Relaxed structures: P-3m1 MgO2H2(0001) on P63/mmc GaS(0001)

4 cells of MgO2H2(0001) on 3 of GaS(0001), with [2-1-10] along [1-100]; the film is strained by −0.7% and −0.7% in the plane and +0.5% along its normal. The learned potential PET-MAD placed the film on the substrate, for up to three pairs of terminations. DFT then relaxed up to 6 Å on each side of the interface, with the rest of the substrate held and the rest of the film rigid, and the same atoms of each slab alone.

The interface (18 Ga, 32 H, 16 Mg, 32 O and 18 S atoms), relaxed in r2SCAN+rVV10:
116
Lattice="0 6.198 0 -5.3676 -3.099 0 0 0 53.76" pbc="T T F"
S -1.789 -1.03 6.755
S -3.578 2.069 6.755
S 0 2.069 6.755
Ga -3.579 -2.063 7.836
Ga -1.789 1.036 7.836
Ga 0 4.135 7.836
Ga -5.366 1.032 10.281
Ga -1.787 1.032 10.281
Ga -3.576 4.131 10.281
S -1.789 -1.033 11.357
S -3.578 2.066 11.357
S 0 2.066 11.357
S -3.578 -2.066 14.509
S -1.789 1.033 14.509
S 0 4.132 14.509
Ga -1.789 -1.033 15.582
Ga -3.578 2.066 15.582
Ga 0 2.066 15.582
Ga -1.789 -1.033 18.019
Ga -3.578 2.066 18.019
Ga 0 2.066 18.019
S -3.578 -2.066 19.093
S -1.789 1.033 19.093
S 0 4.132 19.093
S -1.789 -1.033 22.244
S -3.578 2.066 22.244
S 0 2.066 22.244
Ga -3.578 -2.064 23.313
Ga -1.787 1.032 23.315
Ga -0.002 4.131 23.314
Ga -3.577 -2.055 25.747
Ga -1.781 1.028 25.749
Ga -0.009 4.125 25.748
S -5.366 -1.035 26.832
S -3.58 2.067 26.794
S -1.788 5.164 26.833
H -3.387 -1.225 29.173
H -0.706 0.311 29.172
H -3.407 1.874 29.195
H -0.709 3.388 29.174
O -3.399 -1.237 30.129
O -0.71 0.315 30.127
O -3.394 1.861 30.15
O -0.713 3.414 30.129
Mg -4.291 0.314 31.169
Mg -1.606 1.863 31.168
Mg -4.29 3.411 31.169
Mg -1.607 4.963 31.161
O -5.184 -1.237 32.213
O -2.499 0.311 32.214
O -5.189 1.862 32.214
O -2.499 3.416 32.214
H -5.181 -1.237 33.173
H -2.493 0.311 33.175
H -5.197 1.857 33.175
H -2.502 3.419 33.175
H -3.394 -1.232 33.795
H -0.708 0.313 33.795
H -3.4 1.862 33.795
H -0.716 3.407 33.795
O -3.397 -1.236 34.755
O -0.713 0.314 34.755
O -3.397 1.863 34.755
O -0.713 3.412 34.755
Mg -4.29 0.313 35.8
Mg -1.607 1.863 35.8
Mg -4.29 3.412 35.8
Mg -1.607 4.962 35.8
O -5.185 -1.237 36.842
O -2.501 0.312 36.842
O -5.185 1.862 36.842
O -2.501 3.411 36.842
H -5.184 -1.239 37.807
H -2.501 0.311 37.807
H -5.184 1.86 37.807
H -2.501 3.41 37.807
H -3.396 -1.237 38.386
H -0.712 0.313 38.386
H -3.396 1.862 38.386
H -0.712 3.412 38.386
O -3.397 -1.236 39.351
O -0.713 0.314 39.351
O -3.397 1.863 39.351
O -0.713 3.412 39.351
Mg -4.29 0.313 40.396
Mg -1.607 1.863 40.396
Mg -4.29 3.412 40.396
Mg -1.607 4.962 40.396
O -5.185 -1.237 41.438
O -2.501 0.312 41.438
O -5.185 1.862 41.438
O -2.501 3.411 41.438
H -5.184 -1.239 42.403
H -2.501 0.311 42.403
H -5.184 1.86 42.403
H -2.501 3.41 42.403
H -3.4 -1.239 43.032
H -0.716 0.311 43.032
H -3.4 1.86 43.032
H -0.716 3.41 43.032
O -3.396 -1.24 43.991
O -0.712 0.31 43.991
O -3.396 1.859 43.991
O -0.712 3.409 43.991
Mg -4.291 0.311 45.041
Mg -1.607 1.86 45.041
Mg -4.291 3.41 45.041
Mg -1.607 4.959 45.041
O -5.185 -1.24 46.069
O -2.501 0.309 46.069
O -5.185 1.859 46.069
O -2.501 3.408 46.069
H -5.178 -1.243 47.024
H -2.494 0.306 47.024
H -5.178 1.856 47.024
H -2.494 3.405 47.024

The strained slab of P-3m1 MgO2H2(0001) alone (32 H, 16 Mg and 32 O atoms), relaxed in r2SCAN+rVV10:
80
Lattice="0 6.198 0 -5.3676 -3.099 0 0 0 32" pbc="T T F"
H -3.393 -1.238 7.071
H -0.708 0.31 7.071
H -3.393 1.86 7.071
H -0.709 3.409 7.071
O -3.395 -1.236 8.026
O -0.712 0.313 8.026
O -3.395 1.863 8.026
O -0.712 3.412 8.026
Mg -4.29 0.313 9.063
Mg -1.606 1.863 9.062
Mg -4.29 3.412 9.063
Mg -1.606 4.962 9.062
O -5.185 -1.236 10.11
O -2.501 0.313 10.109
O -5.185 1.863 10.109
O -2.501 3.412 10.109
H -5.186 -1.238 11.07
H -2.501 0.314 11.07
H -5.185 1.86 11.07
H -2.503 3.414 11.07
H -3.399 -1.234 11.696
H -0.713 0.311 11.696
H -3.397 1.863 11.696
H -0.715 3.41 11.696
O -3.399 -1.236 12.656
O -0.716 0.313 12.656
O -3.399 1.863 12.656
O -0.716 3.412 12.656
Mg -4.293 0.313 13.701
Mg -1.609 1.863 13.701
Mg -4.293 3.412 13.701
Mg -1.609 4.962 13.701
O -5.187 -1.237 14.743
O -2.504 0.312 14.743
O -5.187 1.862 14.743
O -2.504 3.411 14.743
H -5.187 -1.239 15.708
H -2.503 0.311 15.708
H -5.187 1.86 15.708
H -2.503 3.41 15.708
H -3.398 -1.237 16.287
H -0.715 0.313 16.287
H -3.398 1.862 16.287
H -0.715 3.412 16.287
O -3.399 -1.236 17.252
O -0.716 0.313 17.252
O -3.399 1.863 17.252
O -0.716 3.412 17.252
Mg -4.293 0.313 18.296
Mg -1.609 1.863 18.296
Mg -4.293 3.412 18.296
Mg -1.609 4.962 18.296
O -5.187 -1.237 19.339
O -2.504 0.312 19.339
O -5.187 1.862 19.339
O -2.504 3.411 19.339
H -5.187 -1.239 20.303
H -2.503 0.311 20.303
H -5.187 1.86 20.303
H -2.503 3.41 20.303
H -3.403 -1.239 20.933
H -0.719 0.31 20.933
H -3.403 1.86 20.933
H -0.719 3.409 20.933
O -3.398 -1.24 21.891
O -0.715 0.309 21.891
O -3.398 1.859 21.891
O -0.715 3.409 21.891
Mg -4.293 0.31 22.942
Mg -1.609 1.86 22.942
Mg -4.293 3.409 22.942
Mg -1.609 4.959 22.942
O -5.188 -1.241 23.969
O -2.504 0.309 23.969
O -5.188 1.858 23.969
O -2.504 3.408 23.969
H -5.18 -1.243 24.924
H -2.497 0.306 24.924
H -5.18 1.856 24.924
H -2.497 3.405 24.924
